Relaxed structures: amorphous Si50Al29K21 oxide

A learned potential made each cell by melting and quenching, and DFT then relaxed it at 0 K.

A cell of the glass, with its volume free (Al12K8O62Si20), relaxed in r2SCAN+rVV10:
102
Lattice="11.6791 0 0 0 11.6791 0 0 0 11.6791" pbc="T T T"
O 7.849 5.302 0.031
O 6.793 1.287 0.135
O 5.153 6.469 0.312
K 2.501 8.971 0.335
O 2.968 4.913 0.421
O 0.913 3.607 0.513
Si 2.773 0.725 0.635
O 3.95 11.249 0.829
Si 8.843 4.222 0.908
Al 6.831 6.582 0.864
O 7.662 8.079 0.864
O 7.67 10.676 0.989
O 10.222 4.988 1.269
O 1.447 0.022 1.396
Si 7.241 0.52 1.466
Al 3.939 5.932 1.481
O 3.106 2.032 1.556
Al 2.514 3.627 1.646
K 10.389 7.714 1.698
Al 11.445 3.846 1.806
Si 7.319 9.336 1.855
O 8.536 1.138 2.183
O 5.723 9.398 2.167
O 7.999 3.965 2.285
O 3.162 7.211 2.303
Al 4.806 10.925 2.336
O 10.756 2.452 2.442
O 6.532 6.109 2.515
O 6.065 0.432 2.555
O 3.987 4.47 2.553
O 10.838 11.509 2.579
O 1.202 4.299 2.846
Si 0.767 11.489 2.833
Si 9.954 1.171 2.913
O 8.241 9.242 3.175
Si 7.259 4.937 3.356
O 1.214 10.031 3.454
O 3.659 10.886 3.597
O 1.121 0.924 4.013
Al 2.914 7.105 4.021
Si 4.508 4.523 4.11
O 10.811 5.084 4.116
O 6.092 4.126 4.165
Si 0.737 5.006 4.271
O 8.27 5.554 4.433
O 1.358 6.458 4.45
Si 2.576 10.103 4.437
O 9.657 1.198 4.504
O 10.031 7.567 4.477
O 4.168 5.999 4.64
K 5.802 8.279 4.64
Al 9.113 9.069 4.676
K 6.724 1.312 4.94
O 3.72 3.358 4.919
Si 9.741 6.037 4.94
O 2.981 8.616 4.877
O 10.146 10.354 5.242
O 1.158 4.031 5.48
Si 1.289 0.693 5.637
O 5.529 10.749 5.661
Si 10.01 0.204 5.759
O 2.058 10.938 5.769
Si 2.535 3.406 6.03
O 8.002 8.789 5.967
O 11.504 0.636 6.338
O 2.181 1.86 6.387
K 0.401 8.36 6.355
O 9.921 5.784 6.495
O 8.822 0.489 6.785
O 3.109 4.381 7.212
Si 5.429 10.558 7.187
O 4.145 7.022 7.435
Si 7.854 8.726 7.559
O 6.124 8.884 7.66
O 4.031 9.875 7.846
Si 3.162 5.803 8.019
Al 9.488 6.155 8.138
O 1.723 6.56 8.1
O 6.212 11.596 8.148
O 8.247 7.336 8.157
Si 4.607 8.385 8.211
Al 8.049 11.677 8.264
O 8.375 9.966 8.411
O 10.938 6.83 8.826
O 8.879 4.909 9.19
Si 0.621 6.181 9.291
O 0.805 4.558 9.54
O 3.701 5.416 9.495
O 8.522 0.983 9.574
K 4.29 2.531 9.708
O 6.447 6.007 9.689
O 4.552 8.109 9.793
O 6.859 3.404 10.046
Si 7.515 4.868 9.999
K 11.558 1.914 10.159
Al 4.898 6.437 10.246
K 5.854 10.548 10.645
Al 7.852 2.083 10.682
O 2.465 1.047 10.799
O 1.117 6.635 10.81
Al 1.502 4.902 11.134
O 9.063 2.974 11.63

A cell of the glass, with its volume free (Al11K9O61Si20), relaxed in r2SCAN+rVV10:
101
Lattice="11.6072 0 0 0 11.6072 0 0 0 11.6072" pbc="T T T"
O 11.402 10.848 0.014
O 5.694 6.855 0.193
O 0.111 2.783 0.336
O 4.418 4.458 0.274
O 9.241 3.687 0.437
O 0.265 5.666 0.429
O 5.537 9.618 0.508
Al 10.082 2.16 0.558
O 2.758 6.664 0.819
Si 0.035 9.438 0.785
Si 3.356 3.472 0.917
Si 9.056 7.935 0.908
Al 10.274 4.934 1.08
O 9.345 6.393 1.101
Si 5.74 11.116 1.075
Al 5.97 8.138 1.21
O 4.219 0.056 1.347
Si 1.577 5.765 1.449
O 10.205 8.936 1.458
O 2.171 4.277 1.693
O 7.711 8.259 1.836
O 9.623 1.229 1.954
O 1.059 9.685 2.01
K 7.108 2.258 2.117
O 4.069 2.558 2.055
O 1.928 0.86 2.329
Si 3.509 1.052 2.39
O 6.464 11.164 2.539
O 10.801 4.467 2.661
O 1.017 6.314 2.91
O 5.597 7.709 2.892
Al 1.163 11.087 3.057
K 3.047 8.255 3.242
Si 7.121 7.827 3.401
Si 9.927 0.759 3.456
Si 11.535 5.362 3.748
O 11.183 11.38 3.668
O 7.856 6.448 3.755
O 4.005 0.888 3.946
O 8.671 0.016 4.192
Al 6.386 10.517 4.19
O 10.22 2.098 4.354
O 7.392 9.056 4.373
O 10.373 6.237 4.546
O 4.699 10.038 4.455
O 2.129 10.682 4.503
K 10.066 9.081 4.697
O 8.616 4.168 4.789
O 0.783 4.549 4.853
Si 8.816 5.785 4.897
Si 3.636 11.17 4.884
K 3.702 3.261 5.327
Si 9.397 2.91 5.49
O 6.589 11.401 5.794
Al 8.297 0.219 5.898
O 8.471 1.891 6.298
Si 0.518 3.834 6.315
O 8.35 6.381 6.295
O 3.826 0.069 6.412
K 0.476 0.26 6.502
O 10.522 3.505 6.484
O 1.482 2.612 6.555
O 9.29 10.781 6.877
Al 5.448 0.399 7.055
O 5.637 2.174 7.13
O 0.625 5.024 7.436
O 5.524 5.985 7.427
Al 7.289 5.85 7.562
O 7.539 4.131 7.776
O 3.116 4.751 8.004
Si 6.463 3.016 8.261
Si 4.571 5.3 8.544
O 9.456 8.746 8.544
Si 9.346 10.373 8.457
K 3.231 1.8 8.608
Si 1.634 4.953 8.688
O 5.576 11.483 8.7
O 7.773 6.73 9.008
O 10.798 10.982 8.981
K 9.76 3.466 9.071
O 5.308 3.919 9.06
O 8.137 10.905 9.34
O 7.18 2.082 9.365
K 5.695 8.73 9.433
O 1.217 3.633 9.596
O 1.505 6.256 9.582
Si 9.054 7.54 9.561
O 4.247 6.316 9.73
Al 6.852 0.404 9.81
O 10.296 6.554 9.859
O 0.881 1.087 10.044
Si 11.12 0.192 10.352
Al 0.247 6.808 10.604
O 9.929 1.21 10.701
Si 1.18 2.521 10.802
K 7.11 4.822 11.032
O 8.602 8.255 10.989
O 0.468 8.349 11.312
O 2.703 2.493 11.387
Al 4.173 6.143 11.457
O 6.484 0.399 11.553

A cell of the glass, with its volume free (Al12K8O62Si20), relaxed in r2SCAN+rVV10:
102
Lattice="11.6373 0 0 0 11.6373 0 0 0 11.6373" pbc="T T T"
O 4.543 3.231 0.219
Si 3.117 4.068 0.179
O 9.935 8.731 0.221
Al 4.69 6.652 0.276
Si 8.329 8.913 0.301
O 3.558 0.795 0.398
O 6.146 1.094 0.373
Si 10.294 1.268 0.369
K 0.551 6.65 0.377
O 3.339 5.6 0.588
O 6.116 5.731 0.677
O 8.771 1.426 0.831
Si 4.765 1.746 0.89
O 7.779 10.301 0.959
O 2.13 3.345 1.201
Al 7.476 0.37 1.277
O 8.572 5.11 1.3
O 7.768 7.721 1.271
O 11.43 1.688 1.405
O 4.47 7.966 1.38
K 1.409 11.327 1.498
Si 7.374 6.157 1.576
O 11.295 4.595 1.855
Al 0.597 3.136 1.975
O 4.911 2.063 2.527
Al 9.691 4.521 2.489
O 6.854 0.366 2.94
Al 3.729 8.134 2.874
O 9.592 2.93 3.233
O 6.994 6.086 3.151
K 4.561 4.68 3.421
K 7.084 9.356 3.358
O 2.58 7.016 3.494
O 4.107 9.605 3.573
Si 5.746 1.249 3.704
O 0.667 2.543 3.665
O 9.441 5.476 4.074
Si 10.78 2.463 4.2
O 0.363 5.9 4.497
O 4.643 0.472 4.59
O 10.483 0.901 4.691
Al 7.727 6.481 4.673
O 6.49 2.255 4.81
Si 1.742 6.664 4.849
Al 4.183 10.517 5.008
Si 10.682 5.22 5.132
O 6.223 7.405 5.132
O 10.799 3.605 5.445
O 8.825 7.714 5.402
O 8.096 10.952 5.36
Si 9.408 0.263 5.717
O 2.597 5.589 5.716
O 1.395 8.022 5.68
O 3.884 8.064 5.998
O 5.71 9.847 5.987
O 2.793 10.349 6.047
K 1.9 1.207 6.326
O 8.687 1.588 6.341
Si 7.073 1.946 6.315
O 5.016 4.803 6.263
Si 5.456 8.159 6.278
O 7.814 5.685 6.406
O 10.373 5.886 6.599
Si 2.52 8.819 6.575
Si 6.99 10.759 6.587
Si 9.044 6.848 6.743
O 10.245 10.942 6.707
O 6.363 0.585 6.886
Si 3.565 5.105 6.914
Al 6.49 4.792 7.21
O 7.002 3.155 7.346
O 2.852 3.783 7.546
O 5.76 7.839 7.829
K 9.813 3.485 7.94
O 7.589 10.056 7.853
O 3.752 6.14 8.141
O 2.389 8.56 8.127
O 8.977 7.531 8.163
O 0.808 10.629 8.194
Si 10.909 10.978 8.174
O 10.777 0.9 8.628
O 0.829 2.832 8.817
O 6.198 5.452 8.798
Si 5.129 6.68 8.848
Al 8.509 9.031 8.896
Si 2.454 3.149 8.988
O 3.322 1.821 9.191
O 10.061 9.972 9.2
Al 1.846 9.703 9.324
Si 0.072 1.69 9.729
O 3.183 10.634 9.888
O 2.581 4.128 10.267
O 4.831 7.269 10.292
Al 2.911 0.602 10.384
O 7.742 8.825 10.428
O 1.18 0.874 10.525
O 10.55 2.304 10.697
O 0.82 9.216 10.662
Al 10.869 9.824 10.887
K 7.182 3.575 11.013
K 5.306 9.889 11.035
O 10.592 11.384 11.553

A cell of the glass, with its volume free (Al11K9O61Si20), relaxed in r2SCAN+rVV10:
101
Lattice="11.5454 0 0 0 11.5454 0 0 0 11.5454" pbc="T T T"
Si 10.216 3.538 0.166
O 9.976 5.152 0.247
O 2.867 2.912 0.469
O 10.511 10.537 0.606
Al 7.403 2.337 0.946
O 8.025 8.122 1.044
O 2.583 5.541 1.1
O 4.685 7.876 1.182
O 5.533 2.759 1.451
O 5.62 5.479 1.473
Si 4.75 9.5 1.451
O 10.597 2.918 1.581
O 7.716 3.909 1.7
O 8.185 1.143 1.879
O 1.19 10.332 1.906
O 6.138 9.97 2.056
Si 11.104 10.559 2.089
Si 6.193 4.132 2.162
Si 5.234 6.812 2.288
O 1.853 7.775 2.279
Al 9.694 1.693 2.529
Si 2.471 6.291 2.533
Al 7.341 8.732 2.493
O 3.572 9.825 2.508
O 10.926 0.473 2.773
K 1.553 2.63 2.766
Si 2.057 9.322 2.835
K 9.639 5.229 3.082
O 10.686 9.367 3.075
O 3.934 6.453 3.224
O 6.351 7.437 3.227
O 1.642 5.364 3.578
O 6.014 4.244 3.742
O 8.21 9.48 3.77
K 6.754 0.108 4.017
O 9.44 2.573 4.005
Si 9.633 8.836 4.252
O 9.667 7.271 4.414
O 1.742 9.473 4.391
K 0.458 0.117 5.173
Si 1.752 5.503 5.244
O 4.424 2.515 5.277
Al 5.868 3.538 5.276
Si 9.083 2.159 5.508
O 2.14 7 5.622
O 10.039 9.556 5.65
O 8.999 0.569 5.689
K 5.066 6.91 5.674
O 1.625 2.441 5.823
O 7.513 2.702 5.83
O 3.003 4.61 5.832
O 0.346 4.949 5.775
Al 1.957 8.677 5.93
Si 3.142 2.993 6.166
O 10.189 2.789 6.492
Al 0.261 3.39 6.582
O 3.411 9.42 6.574
O 6.029 4.502 6.749
Al 9.474 10.788 6.7
K 10.361 6.967 6.858
O 0.775 8.878 7.21
Al 6.989 3.242 7.481
O 10.951 11.168 7.602
O 4.321 0.143 7.709
O 3.49 2.654 7.719
O 8.184 10.334 7.777
Si 3.453 10.349 7.877
O 6.035 2 8.196
O 0.739 3.711 8.207
Si 0.488 10.136 8.193
O 1.965 10.877 8.339
Si 4.501 1.588 8.454
O 8.095 3.416 8.806
O 4.092 9.427 9.076
Si 7.915 10.773 9.279
O 8.439 0.75 9.548
K 6.143 5.662 9.483
O 10.989 5.695 9.486
Si 0.477 4.411 9.586
O 0.089 9.713 9.695
O 6.349 10.777 9.711
Si 7.927 2.247 9.901
O 4.136 1.545 10.028
O 8.547 6.743 10.122
Si 5.287 9.635 10.153
O 8.684 9.625 10.249
O 1.839 4.941 10.315
O 6.148 8.275 10.296
K 1.488 0.908 10.625
O 11.391 3.294 10.615
Si 10.024 6.354 10.668
O 4.402 4.382 10.806
O 6.586 2.264 10.865
K 1.932 7.871 10.866
Al 7.781 8.134 10.921
Al 10.392 9.415 10.869
O 8.905 2.703 11.183
O 10.7 7.713 11.212
Al 4.69 2.656 11.307
Si 2.912 4.436 11.453
O 4.485 10.103 11.505

A cell of the glass, with its volume free (Al12K8O62Si20), relaxed in r2SCAN+rVV10:
102
Lattice="11.6519 0 0 0 11.6519 0 0 0 11.6519" pbc="T T T"
O 3.371 0.686 0.087
Si 7.365 5.449 0.126
O 5.95 0.05 0.288
O 7.197 7.079 0.33
O 11.479 11.327 0.704
K 8.41 1.987 0.793
K 1.615 7.35 0.809
O 2.893 9.865 1.025
O 10.289 8.95 1.081
Al 4.78 1.021 1.244
Al 6.751 10.386 1.403
O 7.875 4.845 1.504
Si 10.917 10.282 1.772
O 5.498 2.451 1.903
O 5.358 9.4 1.871
Si 3.972 10.075 2.272
O 7.333 0.141 2.401
O 7.953 9.47 2.402
O 4.167 11.648 2.541
O 0.403 9.654 2.791
O 9.924 11.12 2.753
K 6.762 7.445 3.017
Al 7.945 4.525 3.179
Si 6.132 2.8 3.336
Si 8.353 10.814 3.26
O 7.787 2.787 3.401
O 6.112 4.518 3.622
O 3.505 9.341 3.652
O 1.673 7.559 3.797
O 9.135 5.508 3.886
O 4.207 6.71 4.025
Si 0.426 8.617 4.048
O 10.778 7.671 4.063
Si 3.186 7.888 4.317
O 5.416 2.032 4.546
K 11.418 0.366 4.749
O 8.216 10.928 4.827
Al 5.111 5.421 4.855
Si 9.812 6.611 4.852
O 8.578 7.578 5.35
K 5.52 10.96 5.257
O 0.7 9.535 5.368
O 4.153 4.274 5.661
O 6.313 6.277 5.749
Al 4.416 2.604 5.874
O 3.084 8.267 5.914
K 7.996 1.684 6.005
O 10.58 5.889 6.078
O 2.825 1.946 6.279
K 1.141 4.188 6.523
Si 7.476 7.093 6.477
Al 1.98 9.634 6.549
O 2.975 11.035 6.845
O 10.139 0.692 6.899
O 6.869 8.522 7.037
O 5.384 1.79 7.149
K 9.285 9.892 7.148
Si 2.524 0.837 7.404
O 8.303 6.338 7.611
Al 3.149 7.59 7.595
Al 10.053 6.359 7.726
O 0.979 0.718 7.75
O 2.713 5.936 7.784
O 10.838 7.86 8.039
O 1.801 8.7 8.017
Si 11.025 1.051 8.15
O 4.529 8.321 8.202
Si 6.033 8.723 8.423
O 11.043 2.628 8.52
Si 5.061 1.856 8.708
O 3.369 1.418 8.851
O 6.347 10.241 8.917
O 10.57 5.358 9.061
Al 0.54 8.041 9.078
O 5.217 3.396 9.194
Si 2.362 5.523 9.327
O 1.688 4.049 9.429
O 10.76 0.149 9.491
O 6.608 7.734 9.575
O 5.825 0.841 9.672
Al 0.188 3.242 9.924
O 1.458 6.731 9.888
O 3.775 5.487 10.16
O 1.783 10.849 10.368
Si 5.851 10.944 10.379
Si 4.704 4.211 10.527
O 8.98 8.424 10.476
O 11.621 8.837 10.53
O 4.356 10.264 10.482
Al 2.73 1.928 10.592
Si 10.114 5.279 10.602
Al 0.308 0.064 10.736
O 0.996 1.791 10.684
O 8.484 5.145 10.656
Si 7.431 8.229 10.851
O 10.854 3.963 11.181
O 3.785 3.12 11.284
Si 10.362 8.221 11.293
O 6.924 9.732 11.308
Si 3.055 10.745 11.296
O 5.967 4.759 11.357
O 10.533 6.601 11.507

A cell of the glass, with its volume free (Al12K8O62Si20), relaxed in r2SCAN+rVV10:
102
Lattice="11.4181 0 0 0 11.4181 0 0 0 11.4181" pbc="T T T"
O 5.118 1.765 0.101
O 9.203 0.177 0.214
O 3.749 5.024 0.231
Si 10.078 10.263 0.248
Al 1.806 10.879 0.478
Si 9.912 5.54 0.57
O 9.707 7.123 0.671
O 5.265 8.327 0.794
O 7.102 6.194 0.96
Si 3.666 8.535 1.099
O 7.475 2.14 1.235
O 2.794 7.226 1.243
Al 8.996 1.36 1.46
O 10.398 2.404 1.522
Si 6.211 7.307 1.719
Al 3.604 5.772 1.795
O 9.831 9.628 1.813
O 9.786 4.876 2.035
Al 9.145 7.947 2.099
O 1.683 10.83 2.171
K 2.49 2.167 2.332
O 7.403 8.143 2.454
O 5.142 6.411 2.558
O 3.616 9.282 2.566
Si 10.361 3.505 2.728
K 6.91 4.122 2.927
O 9.039 0.564 3.054
O 2.919 4.847 3.081
Si 2.182 9.736 3.24
O 0.405 3.699 3.333
O 10.169 7.382 3.358
Al 9.894 10.514 3.416
O 1.161 8.527 3.615
O 9.241 3.125 3.849
Al 1.547 4.72 4.131
K 5.995 10.197 4.222
O 11.361 10.951 4.155
Si 0.032 7.532 4.299
Al 8.776 1.568 4.523
O 2.504 10.568 4.597
O 0.83 6.201 4.701
O 8.963 9.765 4.668
O 7.099 1.203 4.822
O 1.399 1.494 5.096
Si 1.145 11.314 5.12
K 4.68 5.417 5.155
O 6.478 3.64 5.542
O 2.105 3.958 5.662
O 10.754 8.078 5.708
O 9.717 1.317 5.977
Si 6.37 2.119 5.96
Si 9.357 8.926 5.988
O 4.845 1.555 6.189
O 4.759 8.493 6.173
Si 1.611 2.571 6.311
K 8.549 5.221 6.399
O 8.018 8.151 6.44
O 0.889 10.735 6.608
Al 6.354 7.988 6.997
O 0.195 2.797 7.113
O 6.137 6.302 7.09
K 2.172 6.396 7.112
O 3.804 10.809 7.192
O 9.846 9.785 7.324
Si 3.985 0.989 7.448
O 7.1 1.671 7.39
O 2.579 1.821 7.365
Si 10.315 1.835 7.358
Si 4.33 9.318 7.536
Si 11.224 10.526 7.758
O 5.807 9.171 8.245
O 10.818 0.575 8.326
O 9.311 2.684 8.312
O 7.099 4.08 8.455
Al 5.984 5.416 8.542
O 3.154 8.63 8.475
Si 7.676 2.618 8.562
O 4.533 1.132 8.941
O 0.503 9.514 8.876
O 4.336 5.084 8.954
O 10.854 6.66 9.106
O 1.934 5.515 9.625
Al 10.783 8.324 9.719
O 6.769 6.317 9.821
Al 2.071 8.907 9.774
K 7.174 10.66 9.781
O 7.38 1.93 10.012
O 2.882 3.151 10.084
Si 3.324 4.685 10.138
Si 0.598 6.186 10.174
Al 3.759 1.685 10.409
K 0.257 2.386 10.406
O 9.563 9.263 10.491
O 0.952 7.771 10.583
O 8.828 4.891 10.966
Si 7.26 5.375 10.993
O 2.464 0.822 11.172
O 6.369 4.038 11.218
O 11.404 5.248 11.345
O 2.896 9.482 11.315
Si 6.562 2.435 11.356
O 0.215 10.502 11.367
